Relaxed structures from a DFT study of a regular Si-Si bond near the interface of Si4O5N2 on Si(001)

They can include metastable forms and reference structures, such as a clean host or a free molecule. Learned potentials proposed many of the starting structures, and made any amorphous part.

A reaction's end (FH7N22O54Si154), relaxed in HSE06:
238
Lattice="11.5491 0 0 0 11.5491 0 -0.5436 -0.5228 28.8671" pbc="T T T"
O 10.916 7.285 0.155
O 0.394 11.341 0.319
O 3.305 11.31 0.339
Si 10.302 11.412 0.512
Si 2.201 3.557 0.646
Si 9.302 3.831 0.579
O 5.16 6.025 0.608
Si 4.945 11.243 0.629
Si 4.579 7.532 0.672
Si 5.191 3.288 0.822
Si 9.475 7.438 0.994
Si 2.279 7.574 1.034
Si 1.847 11.341 1.129
Si 9.568 1.78 1.824
O 5.558 8.067 1.857
Si 5.472 5.231 2.046
Si 1.799 5.51 2.031
Si 9.557 9.567 1.964
Si 5.485 1.456 2.128
Si 1.846 1.822 2.228
Si 9.377 5.509 2.23
Si 5.536 9.658 2.297
Si 1.821 9.413 2.388
Si 7.585 1.708 3.263
Si 11.363 1.848 3.414
Si 11.405 5.543 3.426
Si 7.392 5.591 3.424
Si 7.622 9.639 3.393
Si 3.65 5.546 3.511
Si 11.34 9.44 3.519
Si 3.703 1.713 3.63
Si 3.692 9.555 3.747
Si 7.501 3.633 4.735
Si 7.502 7.595 4.705
Si 7.588 -0.079 4.819
Si 11.36 7.479 4.81
Si 11.369 11.435 4.782
Si 3.706 3.671 4.918
Si 11.384 3.69 4.859
Si 3.7 7.498 4.874
Si 3.647 11.438 5.055
Si 9.412 7.51 6.131
Si 1.752 3.667 6.235
Si 5.651 3.653 6.217
Si 9.42 3.684 6.159
Si 1.738 7.514 6.184
Si 5.643 7.534 6.181
Si 5.665 11.41 6.224
Si 9.483 11.427 6.191
Si 1.671 11.419 6.253
Si 9.425 5.61 7.538
Si 1.713 9.454 7.527
Si 5.62 9.456 7.543
Si 9.453 9.455 7.499
Si 5.637 1.75 7.597
Si 1.729 1.764 7.61
Si 9.463 1.779 7.565
Si 1.75 5.61 7.577
Si 5.654 5.607 7.551
Si 3.685 1.733 8.917
Si 7.553 1.745 8.943
Si 3.703 5.612 8.913
Si 7.541 5.608 8.946
Si 11.36 5.612 8.923
Si 3.653 9.471 8.861
Si 7.545 9.452 8.892
Si 11.363 9.461 8.894
Si 11.37 1.762 8.954
Si 3.665 7.575 10.249
Si -0.169 -0.185 10.297
Si -0.167 3.677 10.29
Si 3.691 3.656 10.257
Si 7.536 3.668 10.283
Si -0.166 7.566 10.27
Si 7.544 7.555 10.28
Si 3.666 11.355 10.27
Si 7.54 11.353 10.283
Si 5.591 -0.181 11.62
Si 1.777 3.636 11.632
Si 9.455 3.628 11.625
Si 5.603 3.671 11.625
Si 5.589 7.64 11.601
Si 9.476 7.575 11.633
Si 1.767 -0.201 11.669
Si 9.456 -0.21 11.655
Si 1.754 7.535 11.653
Si 5.532 5.68 12.849
Si 9.519 5.594 12.868
Si 1.745 1.721 13.039
Si 5.579 1.724 12.983
Si 9.417 1.703 13.007
Si 1.76 5.561 12.965
Si 1.808 9.44 13.074
Si 5.654 9.523 13.075
Si 9.474 9.457 13.084
Si 7.525 5.761 14.019
Si -0.175 5.396 14.3
Si 3.685 5.664 14.322
Si -0.222 1.586 14.365
Si 7.477 1.705 14.368
Si 3.694 1.764 14.392
Si -0.129 9.342 14.427
Si 3.753 9.485 14.467
Si 7.572 9.615 14.51
Si 7.31 3.85 15.261
Si -0.04 7.305 15.627
Si 7.564 7.526 15.564
Si 11.19 3.448 15.745
Si 3.65 3.739 15.693
Si 3.733 -0.114 15.814
Si 3.82 7.535 15.808
Si -0.181 11.252 15.81
Si 7.619 -0.018 16.057
Si 9.036 3.845 16.731
Si 5.618 4.446 16.787
H 1.314 5.374 16.783
Si 9.507 7.066 16.769
Si 1.642 3.903 16.918
Si 5.816 6.8 16.928
Si 1.74 0.14 17.039
H 1.72 1.643 16.954
Si 1.862 7.27 17.083
Si 5.569 -0.029 17.319
N 9.285 5.407 17.399
Si 9.682 -0.042 17.474
O 8.285 2.741 17.756
O 1.306 8.418 18.124
F 2.551 6.322 18.233
O 5.338 10.14 18.23
O 6.043 3.96 18.328
N 5.634 1.365 18.422
N 9.727 7.627 18.413
O 9.451 10.232 18.447
O 10.248 1.109 18.535
O 1.941 3.575 18.486
O 6.305 6.989 18.485
Si 6.891 2.603 18.595
Si 9.66 5.998 18.939
Si 1.827 0.018 19.405
O 11.096 5.448 19.435
Si 9.371 8.945 19.419
N 3.548 -0.048 19.617
O 3.381 8.741 19.624
Si 4.409 9.992 19.578
Si 1.759 8.541 19.683
Si 4.53 1.365 19.79
Si 7.126 7.079 19.883
Si 10.841 1.349 20.048
N 1.017 1.524 19.992
Si 1.908 3.064 20.022
N 7.788 8.681 20.027
O 7.401 2.325 20.094
N 8.46 5.928 20.128
N 1.179 10.12 20.16
O 1.262 7.208 20.55
N 3.468 2.559 20.575
O 10.367 9.076 20.745
O 7.547 -0.282 20.833
Si 0.432 5.767 20.756
O 5.403 9.749 20.827
O 10.545 0.047 20.948
O 10.125 2.538 20.89
O 1.347 4.379 20.898
H 6.115 6.855 20.919
Si 7.005 9.764 21.082
Si 7.038 1.21 21.234
Si -0.15 10.261 21.225
N 5.359 1.204 21.335
Si 9.017 5.672 21.73
N 10.758 5.915 22.006
H 2.895 0.548 22.085
Si 3.871 1.639 22.072
O 8.646 4.186 22.243
Si 9.247 2.693 22.269
O 7.975 1.696 22.454
O 8.092 6.719 22.549
O 7.302 9.284 22.613
O 0.449 10.413 22.73
Si 7.22 7.829 23.319
O 5.636 7.439 23.371
O 3.955 2.055 23.647
O 10.168 2.425 23.561
H 1.291 4.788 23.705
Si 10.966 6.189 23.702
O 10.809 7.768 24.074
Si 0.99 10.915 24.198
H 7.082 4.392 24.328
N 0.854 5.474 24.302
O 3.229 8.091 24.348
O 2.502 -0.043 24.361
O 9.648 5.566 24.435
O 0.06 0.579 24.7
Si 4.71 7.515 24.695
Si 3.583 1.048 24.911
N 7.827 7.758 24.92
Si 10.467 1.677 24.959
N 0.886 9.496 25.144
N 7.12 4.96 25.161
Si 8.388 6.101 25.305
O 4.902 0.26 25.421
O 4.615 6.028 25.371
Si 10.912 8.766 25.353
O 9.789 9.918 25.456
O 9.191 0.92 25.607
Si 2.199 8.503 25.552
N 5.376 8.616 25.835
O 10.95 2.807 25.993
Si 1.347 5.551 25.957
Si 7.055 8.833 26.042
N 7.267 10.553 26.037
O 3.045 1.964 26.129
Si 5.747 5.148 26.163
O 1.81 7.076 26.216
Si 8.894 11.018 26.258
O 2.479 4.475 26.381
Si 5.918 -0.086 26.656
O 10.893 7.917 26.722
O 2.961 9.368 26.669
N 5.105 3.681 26.794
N 8.879 6.165 26.929
Si 3.409 3.299 27.007
N 0.007 5.259 27.003
Si 4.454 9.094 27.188
O 6.463 1.296 27.3
Si -0.403 3.627 27.359
O 6.308 6.028 27.417
Si 10.465 6.515 27.419
O 7.457 8.377 27.554
O 9.224 11.018 27.85
Si 6.077 2.752 27.927
Si 7.639 6.794 27.938
N 5.095 10.534 27.889
O 0.723 2.84 28.196
O 4.377 7.892 28.246
O 9.902 3.618 28.356
O 7.442 3.413 28.481
H 1.22 7.283 28.543
N 3.193 2.997 28.722
